Tetragonal Na2CaSiSe4 from first principles

Na2CaSiSe4 was modelled from Na2CdSiSe4 (I-42m; itself a constructed crystal) by replacing Cd by Ca.

Method
r2SCAN: meta-GGA DFT (our DFT code), gave the structure
HSE06: hybrid DFT (VASP), at the r2SCAN geometry
PBEsol: plane-wave DFT (VASP), relaxed for itself

Computing times, on virtual CPUs of a shared AMD EPYC server
Method | k-points | One run
r2SCAN (our DFT code) | 5×5×5 | 46 s on 1 CPU
PBEsol (VASP) | 5×5×5 | not given
HSE06 (VASP) | 3×3×3 | not given
HSEsol (our DFT code) | 3×3×3 | 46 s on 1 CPU
One run is the wall time to compute the 8-atom cell from scratch, at fixed geometry with those k-points, plus any analysis of its bands, orbitals and charges, which differs between methods.

Properties
Property | Method and value
Band gap (eV) | r2SCAN gives 2.59, HSE06 gives 3.02, PBEsol gives 1.99
Formation energy (eV/atom) | r2SCAN gives −1.295, PBEsol gives −1.109
Volume per atom (Å³) | r2SCAN gives 24.06, PBEsol gives 23.31
Mean static permittivity | r2SCAN gives 13.9, PBEsol gives 14.1
Harmonic-mean electron mass (m_e) | r2SCAN gives 0.493
Harmonic-mean hole mass (m_e) | r2SCAN gives 0.74, PBEsol gives 0.68

In r2SCAN the gap is direct; the valence edge is mainly Se p; the conduction edge is mainly Si s and Se p. N12 in the program VASP disagrees on the harmonic-mean electron mass, giving 0.227 m_e. PBEsol+D4 in our DFT code has no result, as its dispersion term jumps near this geometry.

Stability
At 0 K, r2SCAN finds no imaginary vibration at the zone centre, though PBEsol finds almost no stiffness against one strain.

Structure
data_Na2CaSiSe4
_symmetry_space_group_name_H-M 'I-42m'
_symmetry_Int_Tables_number 121
_cell_length_a 7.335
_cell_length_b 7.335
_cell_length_c 7.155
_cell_angle_alpha 90
_cell_angle_beta 90
_cell_angle_gamma 90
loop_
_atom_site_label
_atom_site_fract_x
_atom_site_fract_y
_atom_site_fract_z
Na1 0 0.5 0
Si1 0 0 0.5
Se1 0.3199 0.3199 0.1854
Ca1 0 0 0

Si has 4 Se at 2.29 Å.